Relaxed structures from a DFT study of SiMe3(NHSiMe3) adsorbed on α-cristobalite SiO2(101) with 4.9 Si-CH3 per nm²

They can include metastable forms and reference structures, such as a clean host or a free molecule. Learned potentials proposed many of the starting structures, and made any amorphous part.

A slab (C14H51NO56Si34), relaxed in r2SCAN+rVV10 with the first 40 atoms held:
156
Lattice="12.8567 0 0 -2.0524 12.6918 0 0 0 33" pbc="T T F"
H 7.08 2.814 5
H 3.353 5.987 5
H -0.375 9.16 5
H 8.755 12.333 5
H 1.73 0.184 5.474
H 10.859 3.357 5.474
H 7.132 6.53 5.474
H 3.405 9.703 5.474
O 5.86 1.102 6.332
O 2.133 4.275 6.332
O 11.262 7.448 6.332
O 7.535 10.621 6.332
Si 6.589 2.542 6.355
Si 2.862 5.715 6.355
Si -0.866 8.888 6.355
Si 8.264 12.061 6.355
Si 2.254 0.294 6.843
O 9.267 0.518 6.773
Si 11.383 3.467 6.843
O 5.539 3.691 6.773
Si 7.656 6.64 6.843
O 1.812 6.864 6.773
Si 3.929 9.813 6.843
O 10.941 10.037 6.773
O 0 2.816 6.898
O 9.129 5.989 6.898
O 5.402 9.162 6.898
O 1.675 12.335 6.898
Si 5.232 0.017 7.345
O 2.383 1.84 7.29
Si 1.505 3.19 7.345
O 11.512 5.013 7.29
Si 10.634 6.363 7.345
O 7.785 8.186 7.29
Si 6.907 9.536 7.345
O 4.058 11.358 7.29
O 7.806 2.577 7.414
O 4.078 5.75 7.414
O 0.351 8.923 7.414
O 9.48 12.096 7.414
Si 9.105 1.72 7.842
Si 5.375 4.894 7.841
Si 1.648 8.066 7.84
Si 10.778 11.238 7.845
O 10.407 2.674 7.865
O 6.681 5.846 7.865
O 2.954 9.018 7.865
O -0.774 12.191 7.865
O 5.27 0.644 8.836
O 1.544 3.816 8.838
O 10.682 6.964 8.845
O 6.946 10.149 8.841
O 8.908 1.117 9.324
O 5.159 4.301 9.322
O 1.427 7.475 9.322
O 10.573 10.646 9.332
Si 4.705 0.374 10.322
O 0.209 2.136 10.327
Si 0.984 3.554 10.328
Si 10.127 6.734 10.341
Si 6.393 9.9 10.335
O 1.884 11.644 10.317
O 9.34 5.327 10.407
O 5.637 8.476 10.381
O 3.68 1.545 10.747
O -0.034 4.735 10.75
O 9.122 7.944 10.703
O 5.363 11.078 10.728
Si 9.521 1.291 10.807
O 7.25 3.776 10.849
Si 5.79 4.461 10.798
O 3.527 6.953 10.833
Si 2.067 7.64 10.793
Si -1.663 10.818 10.813
O 10.982 0.607 10.904
O -0.207 10.123 10.896
O 9.677 2.849 11.213
O 5.945 6.014 11.229
O 2.225 9.196 11.214
O -1.498 12.374 11.221
Si 1.304 10.53 11.346
O 5.903 0.392 11.412
Si 12.49 1.018 11.354
O 2.184 3.564 11.416
Si 8.74 4.169 11.371
O 11.328 6.761 11.428
Si 5.015 7.342 11.36
O 7.598 9.944 11.418
O 8.517 0.556 11.835
Si 3.514 2.732 11.846
O 4.803 3.718 11.835
O 1.09 6.903 11.843
Si 8.919 9.091 11.835
Si 5.182 12.253 11.837
Si -0.201 5.919 11.853
O 10.198 10.099 11.869
C 12.522 1.641 13.089
C 8.67 4.678 13.142
C 4.923 7.901 13.118
C 1.316 11.165 13.08
H 0.556 2.239 13.286
H 11.651 2.276 13.263
H 7.849 5.38 13.302
H 4.048 8.54 13.252
H 0.393 11.716 13.272
H 2.15 11.844 13.263
H 5.799 8.469 13.433
H 9.589 5.158 13.481
H 7.831 7.7 13.532
C 8.716 8.336 13.499
C 4.995 11.568 13.535
C 3.359 2.091 13.566
C -0.353 5.267 13.568
H 4.191 10.834 13.585
H 2.58 1.336 13.664
H 11.701 4.539 13.671
H 9.582 7.708 13.716
H 12.493 0.823 13.812
H 8.491 3.802 13.77
H 4.815 7.041 13.783
H 1.374 10.351 13.803
H 5.92 11.077 13.846
H 4.305 1.644 13.878
H 0.581 4.78 13.857
H -0.909 9.389 13.864
H 9.794 0.084 14.065
H 3.133 2.906 14.258
H -0.534 6.085 14.268
H 8.641 9.083 14.292
H 4.781 12.359 14.257
H 9.945 11.123 14.43
C -0.889 9.044 14.9
H 11.334 8.156 14.959
C 9.885 0.439 15.095
H 10.456 1.369 15.074
H 0.132 8.733 15.136
H 8.878 0.678 15.445
N 9.988 11.152 15.442
H 0.183 12.103 15.705
H 6.975 10.061 15.888
Si -1.505 10.321 16.125
Si 8.635 11.89 16.239
C -0.144 11.525 16.572
C 7.361 10.613 16.749
H 0.731 11.011 16.979
H 6.508 11.083 17.246
H -0.493 12.234 17.327
H 10.07 8.661 17.449
H 7.787 9.882 17.441
H 11.998 0.879 17.498
C 10.842 9.401 17.674
C 11.272 0.108 17.766
H -1.154 8.865 18.084
H 10.427 0.603 18.251
H 10.462 10.051 18.463
H 9.682 12.148 18.509

A slab (C14H51NO56Si34), relaxed in r2SCAN+rVV10 with the first 40 atoms held:
156
Lattice="12.8567 0 0 -2.0524 12.6918 0 0 0 33" pbc="T T F"
H 7.08 2.814 5
H 3.353 5.987 5
H -0.375 9.16 5
H 8.755 12.333 5
H 1.73 0.184 5.474
H 10.859 3.357 5.474
H 7.132 6.53 5.474
H 3.405 9.703 5.474
O 5.86 1.102 6.332
O 2.133 4.275 6.332
O 11.262 7.448 6.332
O 7.535 10.621 6.332
Si 6.589 2.542 6.355
Si 2.862 5.715 6.355
Si -0.866 8.888 6.355
Si 8.264 12.061 6.355
Si 2.254 0.294 6.843
O 9.267 0.518 6.773
Si 11.383 3.467 6.843
O 5.539 3.691 6.773
Si 7.656 6.64 6.843
O 1.812 6.864 6.773
Si 3.929 9.813 6.843
O 10.941 10.037 6.773
O 0 2.816 6.898
O 9.129 5.989 6.898
O 5.402 9.162 6.898
O 1.675 12.335 6.898
Si 5.232 0.017 7.345
O 2.383 1.84 7.29
Si 1.505 3.19 7.345
O 11.512 5.013 7.29
Si 10.634 6.363 7.345
O 7.785 8.186 7.29
Si 6.907 9.536 7.345
O 4.058 11.358 7.29
O 7.806 2.577 7.414
O 4.078 5.75 7.414
O 0.351 8.923 7.414
O 9.48 12.096 7.414
Si 9.103 1.72 7.842
Si 5.375 4.893 7.842
Si 1.649 8.066 7.841
Si 10.777 11.239 7.841
O 10.408 2.673 7.865
O 6.681 5.845 7.865
O 2.953 9.018 7.865
O -0.774 12.191 7.865
O 5.279 0.628 8.842
O 1.548 3.808 8.841
O 10.677 6.974 8.842
O 6.949 10.16 8.838
O 8.893 1.125 9.324
O 5.162 4.298 9.324
O 1.439 7.469 9.324
O 10.564 10.644 9.322
Si 4.74 0.374 10.34
Si 1.01 3.548 10.339
Si 10.142 6.72 10.342
Si 6.413 9.892 10.336
O 0.251 2.125 10.37
O 9.38 5.299 10.388
O 5.663 8.463 10.355
O 1.926 11.645 10.383
O 3.716 1.554 10.741
O 9.117 7.899 10.747
O 11.003 0.6 10.831
Si 9.54 1.281 10.794
O 7.271 3.768 10.83
Si 5.809 4.453 10.795
O -0.019 4.72 10.755
O 3.551 6.947 10.832
Si 2.088 7.628 10.793
O -0.181 10.115 10.822
Si -1.641 10.803 10.789
O 5.379 11.055 10.764
O 9.691 2.834 11.226
O 5.97 6.006 11.222
O 2.241 9.181 11.221
O -1.483 12.357 11.216
Si 5.044 7.337 11.344
O 5.951 0.407 11.415
Si 12.493 0.991 11.351
O 2.221 3.58 11.415
Si 8.758 4.16 11.36
O 11.356 6.76 11.413
O 7.625 9.927 11.41
Si 1.306 10.505 11.355
O 8.568 0.532 11.843
Si 3.541 2.732 11.847
O 4.834 3.715 11.848
Si -0.184 5.91 11.85
O 1.117 6.881 11.845
Si 8.948 9.087 11.843
O 10.242 10.066 11.844
Si 5.216 12.252 11.853
C 12.418 1.552 13.107
C 8.667 4.713 13.12
C 4.98 7.914 13.093
C 1.211 11.047 13.116
H 11.601 2.266 13.229
H 7.818 5.388 13.248
H 4.181 8.65 13.208
H 0.366 11.725 13.247
H 0.481 2.037 13.438
H 9.564 5.24 13.448
H 5.913 8.38 13.415
C 3.356 2.048 13.544
C 8.768 8.418 13.548
H 2.11 11.564 13.453
H 2.596 1.267 13.582
C -0.363 5.26 13.562
H 7.994 7.653 13.589
C 5.041 11.615 13.573
H 11.662 4.561 13.654
H 4.226 10.897 13.668
H 12.223 0.703 13.767
H 8.511 3.856 13.779
H 4.762 7.08 13.764
H 1.051 10.181 13.763
H 4.303 1.615 13.874
H 0.548 4.735 13.853
H 9.706 7.961 13.872
H 5.965 11.117 13.877
H 3.08 2.827 14.257
H -0.518 6.076 14.271
H 8.514 9.206 14.26
H 4.857 12.437 14.269
H 2.095 7.556 14.412
H 5.665 4.452 14.622
H 2.427 4.683 15.366
C 1.999 7.919 15.438
H 2.468 8.907 15.49
H 0.934 8.057 15.644
C 5.666 4.15 15.673
H 7.519 6.864 15.655
H 4.769 3.549 15.84
H 6.528 3.496 15.832
H 4.853 7.658 16.098
C 2.173 5.003 16.379
H 1.088 4.938 16.489
N 4.493 6.782 16.454
C 7.371 6.48 16.666
Si 2.776 6.749 16.673
Si 5.722 5.618 16.832
H 8.195 5.793 16.875
H 2.616 4.288 17.077
H 7.455 7.321 17.359
C 2.284 7.273 18.401
H 1.2 7.233 18.54
C 5.501 4.985 18.579
H 2.608 8.296 18.608
H 4.521 4.522 18.721
H 6.254 4.23 18.821
H 2.741 6.626 19.153
H 5.592 5.795 19.307

A slab (C14H51NO56Si34), relaxed in r2SCAN+rVV10 with the first 40 atoms held:
156
Lattice="12.8567 0 0 -2.0524 12.6918 0 0 0 33" pbc="T T F"
H 7.08 2.814 5
H 3.353 5.987 5
H -0.375 9.16 5
H 8.755 12.333 5
H 1.73 0.184 5.474
H 10.859 3.357 5.474
H 7.132 6.53 5.474
H 3.405 9.703 5.474
O 5.86 1.102 6.332
O 2.133 4.275 6.332
O 11.262 7.448 6.332
O 7.535 10.621 6.332
Si 6.589 2.542 6.355
Si 2.862 5.715 6.355
Si -0.866 8.888 6.355
Si 8.264 12.061 6.355
Si 2.254 0.294 6.843
O 9.267 0.518 6.773
Si 11.383 3.467 6.843
O 5.539 3.691 6.773
Si 7.656 6.64 6.843
O 1.812 6.864 6.773
Si 3.929 9.813 6.843
O 10.941 10.037 6.773
O 0 2.816 6.898
O 9.129 5.989 6.898
O 5.402 9.162 6.898
O 1.675 12.335 6.898
Si 5.232 0.017 7.345
O 2.383 1.84 7.29
Si 1.505 3.19 7.345
O 11.512 5.013 7.29
Si 10.634 6.363 7.345
O 7.785 8.186 7.29
Si 6.907 9.536 7.345
O 4.058 11.358 7.29
O 7.806 2.577 7.414
O 4.078 5.75 7.414
O 0.351 8.923 7.414
O 9.48 12.096 7.414
Si 9.103 1.719 7.842
Si 5.375 4.893 7.841
Si 1.649 8.066 7.84
Si 10.777 11.239 7.844
O 10.408 2.672 7.866
O 6.681 5.845 7.865
O 2.954 9.018 7.865
O -0.773 12.19 7.865
O 5.274 0.637 8.84
O 1.548 3.817 8.838
O 10.687 6.968 8.843
O 6.95 10.149 8.842
O 8.886 1.117 9.32
O 5.159 4.297 9.322
O 1.434 7.468 9.32
O 10.565 10.65 9.329
Si 4.738 0.357 10.335
O 0.261 2.095 10.316
Si 1.006 3.528 10.33
Si 10.14 6.704 10.337
Si 6.416 9.878 10.34
O 1.938 11.618 10.347
O 9.373 5.285 10.371
O 5.664 8.45 10.366
O 9.114 7.886 10.729
O 10.998 0.59 10.824
Si 9.534 1.268 10.791
O 3.699 1.513 10.769
O 7.265 3.76 10.827
Si 5.803 4.443 10.794
O -0.033 4.682 10.774
O 3.545 6.936 10.823
Si 2.08 7.615 10.79
O -0.184 10.117 10.834
Si -1.648 10.796 10.803
O 5.38 11.042 10.761
O 9.685 2.822 11.218
O 5.958 5.993 11.235
O 2.231 9.165 11.23
O -1.501 12.346 11.25
Si 12.49 0.994 11.331
Si 8.755 4.149 11.349
Si 1.312 10.502 11.343
O 5.949 0.39 11.41
O 2.211 3.549 11.412
O 11.345 6.729 11.42
Si 5.033 7.325 11.35
O 7.627 9.913 11.416
O 8.564 0.518 11.841
O 4.828 3.691 11.836
O 1.109 6.859 11.832
Si 8.945 9.058 11.841
Si 5.214 12.236 11.85
Si 3.534 2.712 11.854
Si -0.189 5.887 11.857
O 10.241 10.037 11.85
C 12.413 1.643 13.052
H 11.638 2.411 13.108
C 8.677 4.699 13.108
C 4.95 7.906 13.101
C 1.244 11.098 13.087
H 7.87 5.423 13.234
H 4.082 8.556 13.232
H 0.424 11.811 13.193
H 0.495 2.087 13.384
H 9.602 5.167 13.445
H 5.835 8.472 13.396
H 2.162 11.595 13.401
C 8.769 8.36 13.532
C 3.37 2.083 13.577
C -0.338 5.277 13.587
H 7.884 7.73 13.625
H 4.225 10.851 13.636
C 5.028 11.585 13.562
H 12.142 0.849 13.748
H 2.567 1.354 13.685
H 11.693 4.581 13.727
H 8.468 3.845 13.757
H 4.841 7.059 13.782
H 9.643 7.746 13.763
H 1.051 10.266 13.767
H 4.302 1.601 13.88
H 0.584 4.767 13.875
H 5.954 11.1 13.876
H 3.179 2.907 14.269
H -0.478 6.122 14.265
H 8.722 9.152 14.281
H 4.82 12.394 14.266
H 8.302 11.837 14.45
H -1.138 8.898 14.475
H -1.603 11.875 14.807
H 9.275 0.118 15.45
C 8.168 12.262 15.449
C -0.863 8.782 15.527
H 11.015 0.302 15.608
H 0.228 8.764 15.594
H 6.62 9.343 15.708
C -1.227 11.814 15.831
H -0.146 11.975 15.8
H -1.222 7.804 15.861
H -1.661 12.637 16.405
N 9.542 9.903 16.631
Si -1.6 10.144 16.579
H 9.282 8.925 16.671
C 6.651 9.882 16.658
H 5.739 10.479 16.724
Si 8.176 10.959 16.791
H 6.618 9.141 17.461
C -0.842 10.065 18.289
H 0.24 10.215 18.256
C 8.187 11.844 18.44
H 7.335 12.522 18.539
H 9.095 12.442 18.556
H -1.028 9.097 18.76
H -1.266 10.833 18.941
H 8.152 11.136 19.271

A slab (C8H32O56Si32), relaxed in r2SCAN+rVV10 with the first 40 atoms held:
128
Lattice="12.8567 0 0 -2.0524 12.6918 0 0 0 26" pbc="T T F"
H 7.08 2.814 5
H 3.353 5.987 5
H -0.375 9.16 5
H 8.755 12.333 5
H 1.73 0.184 5.474
H 10.859 3.357 5.474
H 7.132 6.53 5.474
H 3.405 9.703 5.474
O 5.86 1.102 6.332
O 2.133 4.275 6.332
O 11.262 7.448 6.332
O 7.535 10.621 6.332
Si 6.589 2.542 6.355
Si 2.862 5.715 6.355
Si -0.866 8.888 6.355
Si 8.264 12.061 6.355
Si 2.254 0.294 6.843
O 9.267 0.518 6.773
Si 11.383 3.467 6.843
O 5.539 3.691 6.773
Si 7.656 6.64 6.843
O 1.812 6.864 6.773
Si 3.929 9.813 6.843
O 10.941 10.037 6.773
O 0 2.816 6.898
O 9.129 5.989 6.898
O 5.402 9.162 6.898
O 1.675 12.335 6.898
Si 5.232 0.017 7.345
O 2.383 1.84 7.29
Si 1.505 3.19 7.345
O 11.512 5.013 7.29
Si 10.634 6.363 7.345
O 7.785 8.186 7.29
Si 6.907 9.536 7.345
O 4.058 11.358 7.29
O 7.806 2.577 7.414
O 4.078 5.75 7.414
O 0.351 8.923 7.414
O 9.48 12.096 7.414
Si 9.103 1.72 7.841
Si 5.375 4.893 7.841
Si 1.648 8.066 7.841
Si 10.777 11.239 7.841
O 10.408 2.672 7.865
O 6.681 5.845 7.865
O 2.954 9.018 7.865
O -0.774 12.191 7.865
O 5.276 0.632 8.842
O 1.549 3.806 8.842
O 10.678 6.978 8.842
O 6.951 10.152 8.842
O 8.892 1.12 9.321
O 5.163 4.294 9.321
O 1.437 7.467 9.322
O 10.566 10.64 9.321
Si 4.744 0.361 10.34
Si 1.017 3.535 10.34
Si 10.147 6.708 10.341
Si 6.419 9.88 10.341
O 0.264 2.108 10.365
O 9.394 5.281 10.368
O 5.668 8.453 10.364
O 1.939 11.627 10.365
O 11.007 0.589 10.819
Si 9.544 1.271 10.789
O 3.712 1.525 10.767
O 7.28 3.762 10.818
Si 5.816 4.444 10.789
O -0.015 4.699 10.767
O 3.553 6.936 10.82
Si 2.09 7.618 10.79
O 9.114 7.873 10.766
O -0.175 10.108 10.819
Si -1.638 10.791 10.789
O 5.386 11.043 10.768
O 9.698 2.822 11.223
O 5.971 5.995 11.224
O 2.243 9.169 11.224
O -1.483 12.342 11.222
Si 12.496 0.979 11.346
Si 8.767 4.15 11.347
Si 5.042 7.324 11.346
Si 1.313 10.497 11.346
O 5.957 0.393 11.413
O 2.23 3.566 11.413
O 11.36 6.741 11.413
O 7.632 9.912 11.414
O 8.575 0.522 11.839
O 4.848 3.695 11.84
O 1.121 6.869 11.84
O 10.249 10.043 11.84
Si 3.549 2.723 11.854
Si -0.178 5.896 11.854
Si 8.952 9.069 11.854
Si 5.224 12.241 11.854
C 12.414 1.547 13.099
C 8.681 4.714 13.102
C 4.959 7.895 13.098
C 1.228 11.067 13.099
H 11.589 2.252 13.218
H 7.846 5.406 13.224
H 4.148 8.618 13.209
H 0.395 11.762 13.218
H 0.471 2.045 13.425
H 9.588 5.224 13.428
H 5.881 8.373 13.431
H 2.136 11.577 13.422
C 3.38 2.087 13.574
C -0.35 5.26 13.573
C 8.785 8.429 13.572
C 5.055 11.608 13.575
H 2.581 1.352 13.669
H 11.701 4.532 13.668
H 7.992 7.688 13.665
H 4.243 10.888 13.676
H 12.229 0.7 13.764
H 8.51 3.862 13.764
H 4.75 7.053 13.761
H 1.055 10.219 13.766
H 4.314 1.608 13.88
H 0.579 4.774 13.879
H 9.722 7.957 13.878
H 5.981 11.113 13.876
H 3.18 2.904 14.269
H -0.544 6.079 14.27
H 8.578 9.243 14.27
H 4.873 12.43 14.271
